Relaxed point defects in TaAlO4 (C2/m)

Each is one defect in a periodic cell, named by the atoms that it adds and removes. Nearby atoms may have rearranged, and its site needn't be the most stable one. Unless it was free, the lattice is the bulk crystal's, which may come from another functional.

One O vacancy (Al16O63Ta16, charge +1, atomic moments summing to 0.5 μB), loosely relaxed in r2SCAN:
95
Lattice="1.9684 7.557 -6.1492 1.9684 -7.557 -6.1492 -10.1626 0 -6.1621" pbc="T T T"
Al -4.389 0 -16.364
O -6.199 -0.001 -16.306
O -4.301 -0.001 -14.478
Al -3.931 -1.909 -14.265
Al -3.931 1.908 -14.266
O -5.888 -1.885 -14.148
O 0.171 0.001 -14.146
O -5.889 1.883 -14.149
Ta -6.399 -3.765 -13.943
Ta -6.392 -0.001 -13.939
Ta -6.399 3.763 -13.943
O -3.792 -1.906 -12.465
O 2.26 0.001 -12.484
O -3.793 1.905 -12.466
O -6.55 -3.748 -12.14
O -0.467 -1.889 -12.147
O -6.556 -0.003 -12.143
O -0.466 1.89 -12.146
O -6.549 3.744 -12.14
Ta -3.936 -5.655 -10.672
Ta -3.93 -1.89 -10.658
Ta 2.137 0.002 -10.683
Ta -3.931 1.89 -10.659
Ta -3.936 5.656 -10.673
O -4.451 -3.779 -10.473
O 1.643 -1.888 -10.479
O -4.44 0 -10.493
O 1.643 1.89 -10.479
O -4.449 3.78 -10.474
Al -6.4 -3.764 -10.333
Al -0.317 -1.888 -10.338
Al -6.369 0.002 -10.34
Al -0.317 1.89 -10.337
Al -6.399 3.765 -10.332
O -6.037 -5.673 -10.123
O -2.149 -5.679 -10.068
O 0.052 -3.778 -10.109
O -6.029 -1.881 -10.089
O -2.14 -1.888 -10.068
O -8.217 0.011 -10.054
O 0.057 0.001 -10.114
O -6.027 1.881 -10.09
O -2.14 1.889 -10.068
O 0.052 3.781 -10.109
O -6.036 5.673 -10.127
O -2.149 5.682 -10.069
O -8.214 -3.745 -10.046
O -8.214 3.747 -10.047
O -4.09 -5.684 -8.418
O -0.212 -5.669 -8.362
O -6.283 -3.769 -8.356
O 1.981 -3.778 -8.392
O -4.071 -1.883 -8.407
O -0.201 -1.889 -8.362
O -6.278 -0.002 -8.359
O 2.002 -0.001 -8.421
O -4.071 1.882 -8.407
O -0.201 1.891 -8.363
O -6.281 3.771 -8.359
O 1.98 3.777 -8.391
O -4.09 5.685 -8.419
O -0.212 5.67 -8.362
Al 0.168 0.001 -8.156
Al 0.159 -3.778 -8.128
Al -5.88 -1.898 -8.123
Al -5.881 1.898 -8.123
Al 0.159 3.779 -8.128
O -1.791 -3.779 -7.991
O -1.778 0.001 -7.992
O -1.791 3.78 -7.992
O -7.878 -1.866 -7.867
Ta -8.34 -0.002 -7.902
O -7.867 1.868 -7.872
Ta -2.293 -5.667 -7.799
Ta -2.276 -1.885 -7.796
Ta -2.277 1.887 -7.796
Ta -2.293 5.669 -7.8
O 0.309 -3.773 -6.317
O -5.728 -1.906 -6.323
O 0.324 0.002 -6.338
O -5.726 1.909 -6.322
O 0.308 3.775 -6.317
O -2.422 -1.884 -5.992
O -2.425 1.885 -5.992
Ta 0.158 -3.776 -4.514
Ta 0.14 0.002 -4.55
Ta 0.159 3.777 -4.515
O -6.478 0.001 -4.427
O -0.329 -1.88 -4.318
O -0.334 1.883 -4.319
Al -2.294 -1.896 -4.183
Al -2.294 1.899 -4.183
O -1.906 0.001 -3.959
O 0.025 -0.001 -2.189
Al -1.828 0.001 -1.991

One Al vacancy (Al15O64Ta16, charge -3), loosely relaxed in r2SCAN:
95
Lattice="1.9684 7.557 -6.1492 1.9684 -7.557 -6.1492 -10.1626 0 -6.1621" pbc="T T T"
O -6.317 -0.001 -16.171
Al -3.953 -1.814 -14.341
O -4.31 0.001 -14.258
Al -3.954 1.817 -14.341
O -5.897 -1.917 -14.18
O -5.899 1.918 -14.181
O 0.178 0 -14.146
Ta -6.329 0.001 -14.041
Ta -6.362 -3.788 -13.948
Ta -6.363 3.788 -13.947
O -3.784 -1.937 -12.495
O 2.279 0 -12.473
O -3.785 1.939 -12.494
O -6.519 -0.001 -12.204
O -6.505 -3.765 -12.141
O -0.454 -1.888 -12.148
O -0.454 1.887 -12.148
O -6.505 3.765 -12.141
Ta -4.026 -5.706 -10.657
Ta -3.921 -1.884 -10.7
Ta -3.921 1.884 -10.7
Ta -4.025 5.705 -10.657
Ta 2.158 0 -10.636
O -4.365 -3.717 -10.457
O 1.622 -1.906 -10.47
O -4.444 0 -10.506
O 1.623 1.906 -10.47
O -4.365 3.717 -10.456
Al -6.394 0 -10.394
Al -6.346 -3.76 -10.318
Al -0.314 -1.877 -10.337
Al -0.314 1.877 -10.337
Al -6.346 3.761 -10.317
O -8.219 0 -10.177
O -5.922 -5.542 -10.066
O -8.2 -3.758 -10.09
O 0.039 -3.771 -10.099
O -6.014 -1.879 -10.126
O -2.131 -1.86 -10.056
O 0.021 0 -10.092
O -6.014 1.879 -10.127
O -2.131 1.861 -10.056
O -8.2 3.76 -10.09
O 0.04 3.771 -10.099
O -5.921 5.542 -10.066
O -2.17 -5.564 -10.022
O -2.169 5.564 -10.022
O -0.199 -5.66 -8.357
O 1.99 -3.787 -8.4
O -4.086 -1.857 -8.384
O -6.277 0 -8.389
O 1.954 0 -8.377
O -4.086 1.857 -8.383
O 1.99 3.788 -8.399
O -0.199 5.661 -8.356
O -4.082 -5.671 -8.346
O -6.278 -3.743 -8.338
O -0.206 -1.891 -8.349
O -0.206 1.892 -8.349
O -6.278 3.743 -8.34
O -4.081 5.672 -8.346
Al 0.167 -3.775 -8.128
Al -5.922 -1.868 -8.133
Al 0.167 0 -8.131
Al -5.922 1.869 -8.133
Al 0.167 3.776 -8.128
O -1.783 -3.763 -7.956
O -7.874 -1.896 -8.046
O -1.795 0 -7.984
O -7.874 1.896 -8.047
O -1.784 3.764 -7.956
Ta -2.294 -5.664 -7.822
Ta -2.298 -1.883 -7.799
Ta -8.367 0.001 -7.78
Ta -2.298 1.885 -7.799
Ta -2.294 5.665 -7.822
O 0.318 -3.773 -6.315
O -5.821 -1.886 -6.326
O 0.238 0.001 -6.32
O -5.822 1.886 -6.326
O 0.318 3.773 -6.315
O -8.492 0.001 -6.059
O -2.462 -1.882 -5.991
O -2.462 1.882 -5.991
Ta 0.168 -3.777 -4.502
Ta 0.139 0 -4.507
Ta 0.168 3.776 -4.502
O -0.367 -1.894 -4.335
O -0.367 1.894 -4.335
Al -2.338 -1.898 -4.176
O -6.037 0 -4.237
Al -2.338 1.899 -4.176
O -1.972 0 -3.956
O -0.008 0 -2.297
Al -1.803 0 -1.969

One Al vacancy (Al15O64Ta16, charge -2, atomic moments summing to 0.9 μB), loosely relaxed in r2SCAN:
95
Lattice="1.9684 7.557 -6.1492 1.9684 -7.557 -6.1492 -10.1626 0 -6.1621" pbc="T T T"
O -6.318 0.001 -16.13
Al -3.927 -1.924 -14.342
O -4.192 0.001 -14.318
Al -3.926 1.926 -14.341
O -5.867 -1.884 -14.179
O -5.867 1.885 -14.179
O 0.182 0 -14.143
Ta -6.371 -3.78 -13.955
Ta -6.423 0.001 -14.042
Ta -6.371 3.781 -13.954
O -3.801 -1.84 -12.508
O 2.297 0 -12.475
O -3.799 1.842 -12.509
O -6.517 -3.753 -12.151
O -6.487 0 -12.204
O -6.516 3.752 -12.15
O -0.447 -1.885 -12.143
O -0.447 1.884 -12.143
Ta -4.005 -5.706 -10.658
Ta -3.924 -1.876 -10.688
Ta 2.151 -0.001 -10.656
Ta -3.923 1.876 -10.689
Ta -4.006 5.707 -10.657
O -4.378 -3.712 -10.51
O 1.628 -1.895 -10.462
O -4.455 0 -10.488
O 1.627 1.895 -10.462
O -4.378 3.712 -10.504
Al -6.403 0 -10.378
Al -6.354 -3.753 -10.334
Al -0.313 -1.881 -10.334
Al -0.313 1.88 -10.334
Al -6.353 3.754 -10.333
O -8.217 0 -10.191
O -8.196 -3.772 -10.081
O 0.045 -3.769 -10.097
O -6.022 -1.88 -10.121
O -2.134 -1.867 -10.064
O 0.034 0 -10.091
O -6.022 1.879 -10.121
O -2.134 1.867 -10.064
O -8.196 3.773 -10.082
O 0.045 3.769 -10.097
O -5.916 5.545 -10.052
O -2.164 -5.563 -10.024
O -5.916 -5.544 -10.05
O -2.165 5.563 -10.023
O -0.195 -5.658 -8.356
O 1.989 -3.769 -8.4
O -4.093 -1.867 -8.404
O -6.287 0 -8.383
O -4.093 1.866 -8.403
O 1.989 3.769 -8.4
O -0.195 5.658 -8.356
O -4.069 -5.635 -8.347
O -6.277 -3.733 -8.332
O -0.217 -1.887 -8.349
O 1.919 0 -8.334
O -0.217 1.887 -8.349
O -6.277 3.735 -8.333
O -4.07 5.636 -8.347
Al 0.167 -3.772 -8.127
Al -5.928 -1.861 -8.126
Al 0.123 0 -8.125
Al -5.928 1.862 -8.127
Al 0.166 3.772 -8.126
O -1.782 -3.763 -7.956
O -7.882 -1.902 -8.031
O -1.818 0 -7.994
O -7.881 1.903 -8.032
O -1.783 3.763 -7.956
Ta -2.28 -5.664 -7.812
Ta -2.305 -1.89 -7.795
Ta -8.375 0.001 -7.773
Ta -2.306 1.891 -7.795
Ta -2.281 5.664 -7.813
O 0.319 -3.778 -6.314
O -5.809 -1.876 -6.323
O 0.214 0 -6.319
O -5.808 1.876 -6.324
O 0.318 3.778 -6.314
O -2.468 -1.884 -5.991
O -8.504 0.002 -6.048
O -2.468 1.884 -5.991
Ta 0.169 -3.779 -4.505
Ta 0.136 -0.001 -4.505
Ta 0.169 3.778 -4.505
O -0.365 -1.899 -4.332
O -0.365 1.898 -4.332
Al -2.332 -1.9 -4.175
O -6.048 0.001 -4.231
Al -2.331 1.9 -4.175
O -1.97 0 -3.953
O -0.009 0 -2.302
Al -1.8 0 -1.975

One Ta vacancy (Al16O64Ta15, charge -5), loosely relaxed in r2SCAN:
95
Lattice="1.9684 7.557 -6.1492 1.9684 -7.557 -6.1492 -10.1626 0 -6.1621" pbc="T T T"
O -6.164 0 -16.435
Al -4.382 0.001 -16.425
O -4.045 0.001 -14.612
Al -4.034 -1.772 -14.272
Al -4.034 1.773 -14.271
O 0.122 0 -14.17
O -5.868 -1.92 -14.103
O -5.868 1.921 -14.102
Ta -6.379 -3.658 -13.959
Ta -6.379 3.658 -13.959
O -3.717 -1.98 -12.502
O -3.716 1.981 -12.501
O 2.142 0 -12.384
O -0.574 -1.873 -12.153
O -0.574 1.873 -12.153
O -6.558 -3.791 -12.138
O -6.559 3.792 -12.138
O -5.155 0 -11.286
Ta -3.987 -1.652 -10.751
Ta -3.975 -5.6 -10.666
Ta -3.987 1.652 -10.749
Ta -3.975 5.601 -10.666
O -4.45 -3.724 -10.485
O 1.553 -1.906 -10.511
O -3.001 -0.001 -10.477
O 1.553 1.906 -10.511
O -4.45 3.726 -10.486
Ta 2.198 0 -10.427
Al -6.367 -3.769 -10.337
Al -0.431 -1.86 -10.346
Al -0.431 1.86 -10.346
Al -6.368 3.769 -10.337
O -8.262 0 -10.187
Al -6.507 0 -10.194
O -6.016 -5.651 -10.146
O -2.163 -5.634 -10.064
O -8.226 -3.773 -10.087
O 0.021 -3.797 -10.107
O -6.08 -1.863 -10.091
O -0.157 0 -10.124
O -6.08 1.863 -10.091
O -8.227 3.773 -10.088
O 0.021 3.797 -10.106
O -2.163 5.634 -10.064
O -6.016 5.651 -10.145
O -2.199 -2.211 -9.993
O -2.198 2.211 -9.993
O 1.86 0 -8.555
O -0.227 -5.681 -8.36
O -4.102 -5.616 -8.426
O -6.273 -3.759 -8.389
O 1.954 -3.766 -8.422
O -0.256 -1.903 -8.36
O -4.146 -1.763 -8.432
O -4.146 1.764 -8.432
O -0.256 1.904 -8.36
O -6.273 3.76 -8.389
O 1.954 3.767 -8.422
O -4.102 5.617 -8.426
O -0.227 5.681 -8.36
O -6.306 0.001 -8.349
Al 0.149 0 -8.192
Al 0.146 -3.775 -8.127
Al -5.957 -1.929 -8.13
Al -5.957 1.929 -8.13
Al 0.146 3.776 -8.126
O -7.886 -1.877 -8.011
O -1.824 0 -7.966
O -7.886 1.877 -8.011
O -1.795 -3.802 -7.899
Ta -2.334 -1.891 -7.88
Ta -2.335 1.892 -7.879
O -1.795 3.802 -7.899
Ta -2.334 -5.668 -7.804
Ta -8.386 0.001 -7.778
Ta -2.334 5.669 -7.803
O 0.31 -3.769 -6.311
O -5.776 -1.939 -6.333
O 0.228 0 -6.343
O -5.776 1.94 -6.333
O 0.31 3.77 -6.311
O -2.477 -1.906 -6.036
O -8.408 -0.001 -5.995
O -2.478 1.905 -6.036
Ta 0.132 -3.814 -4.492
Ta 0.067 0 -4.549
Ta 0.132 3.813 -4.492
O -6.326 0 -4.398
O -0.376 -1.891 -4.345
O -0.376 1.891 -4.345
Al -2.327 -1.902 -4.211
Al -2.327 1.902 -4.211
O -1.966 0 -3.998
O -0.025 0 -2.239
Al -1.842 0 -1.851

One Ta vacancy (Al16O64Ta15, charge -4, atomic moments summing to 0.9 μB), loosely relaxed in r2SCAN:
95
Lattice="1.9684 7.557 -6.1492 1.9684 -7.557 -6.1492 -10.1626 0 -6.1621" pbc="T T T"
O -6.181 0 -16.428
Al -4.381 0 -16.421
O -4.057 0 -14.61
Al -4.044 -1.774 -14.274
Al -4.044 1.775 -14.274
O 0.128 0 -14.171
O -5.882 -1.916 -14.104
O -5.882 1.917 -14.103
Ta -6.382 -3.659 -13.954
Ta -6.382 3.66 -13.954
O -3.732 -2.003 -12.502
O -3.73 2.005 -12.502
O 2.173 0.001 -12.445
O -6.558 -3.795 -12.136
O -0.571 -1.859 -12.144
O -0.571 1.859 -12.144
O -6.559 3.796 -12.136
O -5.062 0 -11.203
Ta -3.974 -5.607 -10.665
Ta -3.961 -1.698 -10.744
Ta -3.96 1.698 -10.744
Ta -3.974 5.607 -10.665
O -2.927 0 -10.566
Ta 2.213 0 -10.554
O -4.446 -3.727 -10.478
O 1.55 -1.892 -10.531
O 1.55 1.892 -10.531
O -4.447 3.727 -10.478
Al -6.372 -3.77 -10.338
Al -0.417 -1.903 -10.338
Al -0.417 1.903 -10.338
Al -6.372 3.77 -10.338
O -8.239 0 -10.196
Al -6.477 0 -10.176
O -6.018 -5.653 -10.145
O -2.165 -5.635 -10.056
O -8.228 -3.776 -10.088
O 0.022 -3.793 -10.103
O -6.072 -1.865 -10.1
O -0.169 0 -10.098
O -6.072 1.865 -10.1
O -8.228 3.776 -10.088
O 0.022 3.793 -10.103
O -2.165 5.636 -10.057
O -6.018 5.653 -10.145
O -2.191 -2.214 -9.991
O -2.19 2.214 -9.991
O 1.762 0 -8.634
O -0.228 -5.676 -8.362
O -4.108 -5.623 -8.421
O -6.278 -3.763 -8.392
O 1.95 -3.758 -8.426
O -0.269 -1.902 -8.351
O -4.144 -1.762 -8.434
O -4.143 1.763 -8.434
O -0.269 1.903 -8.351
O -6.278 3.763 -8.392
O 1.95 3.758 -8.426
O -4.108 5.623 -8.42
O -0.228 5.677 -8.362
O -6.301 0 -8.337
Al 0.145 -3.781 -8.118
Al -5.957 -1.933 -8.127
Al 0.069 0 -8.146
Al -5.957 1.934 -8.127
Al 0.145 3.781 -8.118
O -7.883 -1.876 -8.01
O -1.85 0 -7.961
O -7.883 1.877 -8.01
O -1.803 -3.805 -7.891
Ta -2.346 -1.905 -7.858
Ta -2.346 1.906 -7.858
O -1.803 3.806 -7.892
Ta -2.344 -5.672 -7.801
Ta -8.377 0.001 -7.77
Ta -2.344 5.673 -7.801
O 0.311 -3.769 -6.308
O -5.77 -1.945 -6.33
O 0.24 0 -6.334
O -5.77 1.946 -6.33
O 0.311 3.77 -6.308
O -2.482 -1.903 -6.022
O -8.43 0 -5.986
O -2.483 1.903 -6.022
Ta 0.138 -3.808 -4.491
Ta 0.091 0 -4.533
Ta 0.138 3.808 -4.491
O -6.331 0 -4.401
O -0.375 -1.89 -4.345
O -0.375 1.89 -4.345
Al -2.328 -1.903 -4.201
Al -2.328 1.904 -4.201
O -1.961 0 -3.979
O -0.01 0 -2.258
Al -1.841 0 -1.924

One interstitial O atom (Al16O65Ta16, charge -2), loosely relaxed in r2SCAN:
97
Lattice="1.9684 7.557 -6.1492 1.9684 -7.557 -6.1492 -10.1626 0 -6.1621" pbc="T T T"
Al -4.389 -0.078 -16.487
O -6.227 -0.075 -16.185
O -4.27 -0.032 -14.513
Al -3.907 -1.932 -14.307
Al -3.932 1.847 -14.29
O -5.881 1.88 -14.18
O -5.882 -1.922 -14.118
Ta -6.355 -0.024 -13.969
O 0.209 0.019 -14.035
Ta -6.379 3.76 -13.973
Ta -6.38 -3.802 -13.934
O -3.748 -1.901 -12.485
O -3.877 1.793 -12.491
O 2.289 0.002 -12.437
O -6.499 -0.026 -12.157
O -0.491 2.046 -12.219
O -6.668 3.758 -12.187
O -6.519 -3.812 -12.129
O -0.424 -1.933 -12.146
O -2.583 3.692 -11.016
Al -1.129 2.756 -10.783
Ta -3.94 -5.762 -10.689
Ta -3.901 -1.874 -10.673
Ta -3.915 2.011 -10.681
Ta -3.798 5.448 -10.694
Ta 2.095 0.042 -10.622
O -4.395 -3.808 -10.49
O 1.701 -1.931 -10.453
O -4.395 -0.002 -10.473
O 1.908 1.925 -10.453
O -4.747 3.759 -10.486
Al -6.496 3.782 -10.366
Al -6.325 -3.793 -10.326
Al -0.276 -1.88 -10.32
Al -6.323 -0.004 -10.348
O -5.995 -5.709 -10.12
O -2.131 -5.706 -10.065
O 0.061 -3.793 -10.109
O -8.156 -3.717 -10.075
O -5.977 -1.905 -10.104
O -2.11 -1.88 -10.057
O 0.16 -0.096 -10.056
O -8.164 -0.023 -10.069
O -6.037 1.845 -10.112
O 0.061 3.85 -10.081
O -6.032 5.654 -10.103
O -2.129 1.538 -9.988
O -8.24 3.738 -10.03
O -2.071 5.943 -9.983
O -4.078 -5.707 -8.411
O -0.18 -5.673 -8.364
O -6.242 -3.805 -8.36
O 1.986 -3.814 -8.375
O -4.051 -1.915 -8.385
O -6.241 -0.018 -8.357
O 2.014 0.023 -8.353
O -4.056 1.969 -8.432
O 1.997 3.782 -8.424
O -4.043 5.555 -8.431
O -0.192 -1.916 -8.333
O -6.302 3.755 -8.334
O -0.166 5.682 -8.323
Al 0.179 0.057 -8.164
Al -5.874 1.888 -8.163
Al 0.175 -3.778 -8.128
Al -5.877 -1.9 -8.139
O -0.207 1.897 -8.131
Al 0.186 3.727 -8.111
O -1.769 3.776 -8.064
O -1.767 -3.792 -8.047
O -7.835 -1.912 -7.997
O -7.845 1.867 -7.984
Ta -2.27 -5.676 -7.88
O -1.769 -0.041 -7.892
Ta -2.254 -1.908 -7.783
Ta -8.315 -0.019 -7.8
Ta -2.234 1.855 -7.809
Ta -2.25 5.664 -7.813
O 0.299 -3.758 -6.322
O -5.793 -1.872 -6.341
O 0.358 -0.056 -6.318
O -5.742 1.847 -6.344
O 0.342 3.82 -6.315
O -2.409 -1.956 -5.967
O -8.486 -0.021 -6
O -2.447 1.903 -5.997
Ta 0.214 -3.789 -4.508
Ta 0.212 -0.007 -4.522
Ta 0.152 3.78 -4.52
O -0.323 1.874 -4.356
O -0.314 -1.869 -4.296
O -6.346 -0.08 -4.345
Al -2.252 -1.796 -4.15
Al -2.266 1.877 -4.197
O -1.877 0.024 -3.943
O 0.052 0.011 -2.234
Al -1.762 0.006 -1.932

One interstitial O atom (Al16O65Ta16, charge -1, atomic moments summing to 0.8 μB), loosely relaxed in r2SCAN:
97
Lattice="1.9684 7.557 -6.1492 1.9684 -7.557 -6.1492 -10.1626 0 -6.1621" pbc="T T T"
Al -4.433 -0.064 -16.492
O -6.247 -0.075 -16.183
O -4.286 -0.023 -14.528
Al -3.921 -1.911 -14.289
Al -3.948 1.848 -14.313
O -5.896 1.882 -14.198
O -5.88 -1.915 -14.115
O 0.205 0 -14.101
Ta -6.377 -0.018 -13.966
Ta -6.376 3.764 -13.957
Ta -6.379 -3.798 -13.934
O -3.754 -1.889 -12.474
O -3.92 1.768 -12.512
O 2.26 -0.002 -12.445
O -6.501 -0.017 -12.153
O -0.387 1.904 -12.231
O -6.594 3.755 -12.161
O -6.513 -3.808 -12.129
O -0.426 -1.915 -12.132
O -2.45 3.554 -11.194
Al -0.956 2.616 -10.801
Ta -3.95 -5.725 -10.692
Ta -3.898 -1.879 -10.667
Ta -3.952 1.963 -10.709
Ta -3.86 5.57 -10.665
Ta 2.084 0.05 -10.634
O -4.396 -3.803 -10.489
O -4.395 0.007 -10.468
O 1.69 -1.919 -10.437
O 1.888 1.934 -10.445
O -4.641 3.777 -10.437
Al -6.336 -3.78 -10.328
Al -0.272 -1.882 -10.306
Al -6.341 -0.015 -10.346
Al -6.449 3.792 -10.342
O -6.003 -5.699 -10.13
O -2.139 -5.702 -10.076
O 0.061 -3.79 -10.094
O -8.151 -3.7 -10.066
O -5.975 -1.901 -10.105
O -2.112 -1.881 -10.054
O 0.137 -0.082 -10.052
O -8.167 -0.025 -10.064
O -6.017 1.857 -10.12
O 0.072 3.837 -10.081
O -6.026 5.662 -10.101
O -2.155 1.643 -9.966
O -8.217 3.75 -10.036
O -2.1 5.865 -10.003
O -4.087 -5.712 -8.412
O -0.18 -5.676 -8.374
O -6.241 -3.807 -8.364
O 1.99 -3.812 -8.375
O -4.052 -1.914 -8.398
O -6.239 -0.018 -8.355
O 1.992 0.032 -8.353
O -4.066 1.934 -8.423
O 1.999 3.791 -8.406
O -4.059 5.614 -8.412
O -0.203 -1.912 -8.326
O -6.285 3.763 -8.336
O -0.18 5.671 -8.334
Al 0.164 0.066 -8.156
Al -5.876 1.884 -8.153
Al 0.175 -3.776 -8.122
Al -5.873 -1.905 -8.136
O -0.223 1.906 -8.137
Al 0.184 3.733 -8.1
O -1.791 3.781 -8.057
O -1.785 -3.8 -8.025
O -7.818 -1.907 -7.976
O -7.834 1.869 -7.987
Ta -2.264 -5.692 -7.911
O -1.795 -0.025 -7.93
Ta -2.257 -1.907 -7.779
Ta -8.325 -0.016 -7.802
Ta -2.257 1.874 -7.769
Ta -2.262 5.663 -7.79
O 0.305 -3.757 -6.318
O -5.738 -1.919 -6.326
O 0.33 -0.048 -6.316
O -5.741 1.852 -6.339
O 0.33 3.826 -6.308
O -2.42 -1.949 -5.968
O -8.494 -0.019 -6
O -2.461 1.912 -5.971
Ta 0.226 -3.776 -4.506
Ta 0.203 -0.004 -4.52
Ta 0.164 3.786 -4.509
O -6.373 -0.068 -4.358
O -0.323 -1.87 -4.293
O -0.32 1.878 -4.348
Al -2.255 -1.809 -4.151
Al -2.254 1.884 -4.183
O -1.891 0.018 -3.952
O 0.044 0.005 -2.235
Al -1.768 -0.005 -1.939

One interstitial Al atom (Al17O64Ta16, charge +3), loosely relaxed in r2SCAN:
97
Lattice="1.9684 7.557 -6.1492 1.9684 -7.557 -6.1492 -10.1626 0 -6.1621" pbc="T T T"
Al -4.414 -0.014 -16.492
O -6.228 0.003 -16.223
O -4.308 0 -14.52
Al -3.938 -1.892 -14.306
Al -3.958 1.866 -14.29
O -5.893 1.899 -14.151
O -5.883 -1.891 -14.141
O 0.192 -0.041 -14.082
Ta -6.37 -3.777 -13.927
Ta -6.374 -0.009 -13.945
Ta -6.339 3.78 -13.891
O -3.777 -1.889 -12.498
O 2.275 0.018 -12.452
O -3.773 1.898 -12.486
O -0.444 2.063 -12.189
O -6.472 -3.778 -12.125
O -0.487 -1.926 -12.142
O -6.523 0.005 -12.148
O -6.539 3.779 -12.118
Ta -3.967 -5.679 -10.716
Ta -3.967 -1.877 -10.716
Ta -3.936 1.893 -10.686
Ta -3.937 5.665 -10.686
Ta 2.157 -0.012 -10.644
O 1.627 -1.891 -10.462
O -4.426 0.004 -10.496
O -4.415 3.779 -10.483
O -4.387 -3.778 -10.445
O 1.641 1.905 -10.44
Al -6.308 -3.778 -10.323
Al -0.301 -1.905 -10.344
Al -6.383 0.016 -10.343
Al -0.326 1.793 -10.285
Al -6.381 3.779 -10.306
O 0.004 3.779 -10.322
O -5.997 -5.663 -10.125
O -8.121 -3.777 -10.111
O 0.034 -3.778 -10.063
O -5.997 -1.893 -10.125
O -8.197 -0.001 -10.073
O 0.038 -0.014 -10.102
O -6.007 1.893 -10.116
O -2.133 1.853 -10.067
O -6.007 5.665 -10.117
O -2.133 5.706 -10.067
O -2.149 -5.662 -10.03
O -2.148 -1.893 -10.03
O -8.209 3.779 -10.034
O -4.105 -5.754 -8.412
O -4.105 -1.802 -8.412
O -6.276 0.002 -8.37
O 1.994 -0.006 -8.406
O -4.079 1.901 -8.407
O -0.182 1.918 -8.373
O -6.264 3.779 -8.36
O 1.988 3.78 -8.436
O -0.182 5.641 -8.373
O -4.079 5.657 -8.407
O -0.235 -5.653 -8.35
O -6.266 -3.778 -8.344
O 1.965 -3.778 -8.311
O -0.234 -1.903 -8.349
Al -5.907 1.894 -8.157
Al 0.168 -3.778 -8.121
Al -5.926 -1.865 -8.141
Al 0.21 0.008 -8.096
Ta -2.317 -5.794 -7.975
O -7.862 -1.898 -8.002
Ta -2.316 -1.76 -7.975
O -7.852 1.892 -7.992
O -1.744 3.779 -8.012
Al 0.177 3.779 -8.031
O -1.947 -3.777 -7.883
O -1.777 0.043 -7.932
Ta -8.342 0.012 -7.796
Ta -2.312 1.936 -7.795
Ta -2.313 5.622 -7.795
O -5.742 -1.896 -6.338
O 0.308 -0.015 -6.303
O -5.746 1.891 -6.349
O 0.348 3.78 -6.271
O -0.071 -3.778 -6.238
Al -1.916 -3.778 -6.018
O -2.412 -2.062 -6.039
O -8.491 -0.004 -5.999
O -2.456 1.928 -5.993
Ta 0.188 0.013 -4.495
Ta 0.179 3.779 -4.469
Ta 0.271 -3.778 -4.332
O -0.327 -1.904 -4.292
O -6.394 -0.002 -4.347
O -0.341 1.893 -4.313
Al -2.27 1.906 -4.194
Al -2.296 -1.791 -4.136
O -1.931 0.016 -3.952
O 0.026 0.007 -2.257
Al -1.758 -0.006 -1.947

One interstitial Al atom (Al17O64Ta16, charge +2, atomic moments summing to 0.8 μB), loosely relaxed in r2SCAN:
97
Lattice="1.9684 7.557 -6.1492 1.9684 -7.557 -6.1492 -10.1626 0 -6.1621" pbc="T T T"
Al -4.415 -0.013 -16.49
O -6.23 -0.002 -16.216
O -4.312 0 -14.518
Al -3.933 -1.89 -14.305
Al -3.952 1.867 -14.289
O -5.889 -1.891 -14.141
O 0.226 -0.059 -14.092
O -5.896 1.898 -14.149
Ta -6.375 -3.777 -13.93
Ta -6.379 -0.01 -13.946
Ta -6.34 3.78 -13.894
O -3.788 -1.886 -12.502
O 2.291 0.015 -12.451
O -3.785 1.9 -12.483
O -6.475 -3.778 -12.127
O -0.482 -1.931 -12.138
O -6.53 0.004 -12.147
O -0.441 2.067 -12.142
O -6.545 3.779 -12.118
Ta -3.962 -5.682 -10.714
Ta -3.962 -1.874 -10.713
Ta -3.933 1.893 -10.678
Ta -3.933 5.665 -10.678
Ta 2.153 -0.011 -10.646
O -4.38 -3.778 -10.452
O 1.629 -1.893 -10.464
O -4.438 0.011 -10.495
O -4.427 3.779 -10.479
O 1.661 1.903 -10.433
Al -6.305 -3.778 -10.323
Al -0.313 -1.897 -10.344
Al -6.384 0.014 -10.341
Al -0.323 1.796 -10.288
Al -6.384 3.779 -10.306
O 0.026 3.779 -10.304
O -6.008 -5.663 -10.126
O -2.155 -5.712 -10.069
O -8.121 -3.777 -10.11
O 0.029 -3.778 -10.067
O -6.008 -1.892 -10.126
O -2.155 -1.843 -10.068
O -8.198 0.004 -10.067
O 0.05 -0.01 -10.104
O -6.016 1.895 -10.113
O -2.133 1.867 -10.067
O -6.016 5.663 -10.112
O -2.133 5.691 -10.067
O -8.215 3.779 -10.033
O -4.117 -5.733 -8.426
O -0.224 -5.652 -8.357
O -0.225 -1.903 -8.357
O -4.116 -1.822 -8.426
O -6.28 0.002 -8.368
O 1.992 -0.009 -8.401
O -4.078 1.896 -8.411
O -0.167 1.924 -8.376
O -6.269 3.779 -8.358
O 1.995 3.779 -8.433
O -0.167 5.634 -8.376
O -4.078 5.663 -8.411
O -6.271 -3.778 -8.345
O 1.961 -3.778 -8.309
Al -5.902 1.892 -8.156
Al 0.156 -3.778 -8.126
Al -5.921 -1.866 -8.14
Al 0.196 0.004 -8.099
Ta -2.32 -5.771 -7.972
O -7.865 -1.896 -7.999
Ta -2.32 -1.784 -7.971
O -7.857 1.893 -7.992
O -1.737 3.78 -8.002
Al 0.176 3.779 -8.038
O -1.944 -3.777 -7.895
O -1.743 0.061 -7.943
Ta -8.347 0.012 -7.797
Ta -2.299 1.92 -7.794
Ta -2.299 5.639 -7.794
O -5.756 1.888 -6.353
O -5.753 -1.898 -6.334
O 0.323 -0.013 -6.301
O 0.357 3.78 -6.273
O -0.073 -3.778 -6.241
Al -1.929 -3.778 -6.021
O -2.409 -2.066 -5.993
O -8.498 -0.003 -5.998
O -2.451 1.933 -5.989
Ta 0.185 0.012 -4.497
Ta 0.169 3.779 -4.471
Ta 0.268 -3.778 -4.339
O -0.308 -1.902 -4.284
O -6.407 -0.009 -4.346
O -0.34 1.894 -4.314
Al -2.281 1.899 -4.194
Al -2.292 -1.795 -4.139
O -1.918 0.012 -3.954
O 0.023 0.011 -2.251
Al -1.773 -0.002 -1.95
